Relaxed crystal structures

CsMgBr3 (P63/mmc), relaxed in HSE06:
{"group": "P6_3/mmc", "cell": {"a": 7.786, "c": 6.562}, "sites": [["Cs", "2c", "1/3", "2/3", 0.25], ["Mg", "2a", 0, 0, 0], ["Br", "6h", 0.8433, 0.6866, 0.25]]}

CsTaS3 (P63/mmc), relaxed in HSE06:
{"group": "P6_3/mmc", "cell": {"a": 7.461, "c": 6.026}, "sites": [["Cs", "2c", "1/3", "2/3", 0.25], ["Ta", "2a", 0, 0, 0], ["S", "6h", 0.8504, 0.7008, 0.25]]}

CsLuF4 (P63/mmc), relaxed in HSE06:
{"group": "P6_3/mmc", "cell": {"a": 4.004, "c": 15.588}, "sites": [["Cs", "2c", "1/3", "2/3", 0.25], ["Lu", "2a", 0, 0, 0], ["F", "4e", 0, 0, 0.1358], ["F", "4f", "1/3", "2/3", 0.025]]}

CsBiF4 (P63/mmc), relaxed in HSE06:
{"group": "P6_3/mmc", "cell": {"a": 4.203, "c": 15.722}, "sites": [["Cs", "2c", "1/3", "2/3", 0.25], ["Bi", "2a", 0, 0, 0], ["F", "4e", 0, 0, 0.142], ["F", "4f", "1/3", "2/3", 0.0263]]}

CsBiF4 (P63/mmc), relaxed in HSE06:
{"group": "P6_3/mmc", "cell": {"a": 4.268, "c": 15.547}, "sites": [["Cs", "2a", 0, 0, 0], ["Bi", "2c", "1/3", "2/3", 0.25], ["F", "4f", "1/3", "2/3", 0.1063], ["F", "2b", 0, 0, 0.25], ["F", "2d", "1/3", "2/3", 0.75]]}

CsLuOF2 (P63/mmc), no spin, relaxed in HSE06:
{"group": "P6_3/mmc", "cell": {"a": 3.808, "c": 16.025}, "sites": [["Cs", "2a", 0, 0, 0], ["Lu", "2c", "1/3", "2/3", 0.25], ["F", "4f", "1/3", "2/3", 0.1167], ["O", "2b", 0, 0, 0.25]]}

Cs2Pt (P63/mmc), relaxed in HSE06:
{"group": "P6_3/mmc", "cell": {"a": 5.807, "c": 8.162}, "sites": [["Cs", "2a", 0, 0, 0], ["Cs", "2d", "1/3", "2/3", 0.75], ["Pt", "2c", "1/3", "2/3", 0.25]]}
